Relaxed point defects in Sc8ZrN6 (R-3)

Each is one defect in a periodic cell, named by the atoms that it adds and removes. Nearby atoms may have rearranged, and its site needn't be the most stable one. Unless it was free, the lattice is the bulk crystal's, which may come from another functional.

One interstitial Si atom (N30Sc40SiZr5), relaxed in r2SCAN with the lattice free:
76
Lattice="0.0014 9.6795 -0.0043 5.5962 -3.2293 8.0466 13.9713 4.8417 0.0127" pbc="T T T"
Sc 2.793 1.617 0.043
Zr 2.789 4.828 0.03
Sc 5.595 6.454 0.003
Sc 13.969 8.068 0.035
Zr 5.604 9.688 0.034
Sc 13.967 11.289 0.038
Zr 13.964 4.844 0.052
Sc 2.793 8.069 0.055
N 7.441 3.203 1.266
N 4.619 4.834 1.334
N 10.273 4.839 1.268
N 7.448 6.473 1.277
N 10.273 8.101 1.312
N 10.272 11.262 1.303
N 1.863 0 1.397
N 4.672 1.616 1.381
N 1.858 3.223 1.385
N 1.861 6.453 1.384
N 13.029 6.451 1.388
N 4.671 8.07 1.389
N 7.462 9.683 1.366
N 13.039 9.682 1.369
N 13.03 12.911 1.378
Sc 9.334 3.189 2.406
Sc 6.484 4.837 2.416
Sc 9.339 6.489 2.411
Sc 3.723 0.003 2.548
Sc 6.561 1.657 2.523
Sc 3.733 3.214 2.527
Sc 12.043 4.841 2.526
Sc 3.733 6.461 2.527
Sc 6.559 8.025 2.527
Sc 12.108 8.061 2.513
Sc 9.318 9.683 2.496
Sc 14.879 9.681 2.54
Sc 12.107 11.302 2.508
Sc 14.9 12.898 2.547
Sc 14.899 6.463 2.55
Si 8.39 4.839 4.02
Sc 4.675 -1.603 5.548
Sc 4.69 1.602 5.542
Sc 10.24 1.634 5.531
Sc 13.046 3.241 5.526
Sc 4.713 4.826 5.532
Sc 15.847 4.825 5.529
Sc 13.066 6.446 5.533
Sc 10.221 8.047 5.536
Sc 15.852 8.079 5.519
Sc 13.031 9.661 5.507
Sc 15.875 11.284 5.515
Sc 7.438 -0.017 5.565
Sc 7.437 3.205 5.64
Sc 10.279 4.827 5.638
Sc 7.461 6.481 5.646
N 9.316 -0.006 6.694
N 6.503 1.575 6.743
N 12.106 1.608 6.665
N 14.922 3.222 6.669
N 12.158 4.845 6.726
N 17.708 4.833 6.695
N 14.921 6.453 6.673
N 12.106 8.057 6.676
N 17.721 8.069 6.682
N 14.915 9.673 6.658
N 17.722 11.287 6.687
N 6.506 -1.588 6.758
N 9.331 3.201 6.773
N 6.507 4.836 6.783
N 9.338 6.472 6.785
Sc 11.178 -0.012 8.024
Zr 13.984 1.608 7.996
Sc 16.781 3.221 8.027
Sc 13.987 4.845 8.027
Zr 16.78 6.452 8.032
Sc 13.983 8.059 8.013
Sc 16.786 9.679 8.018
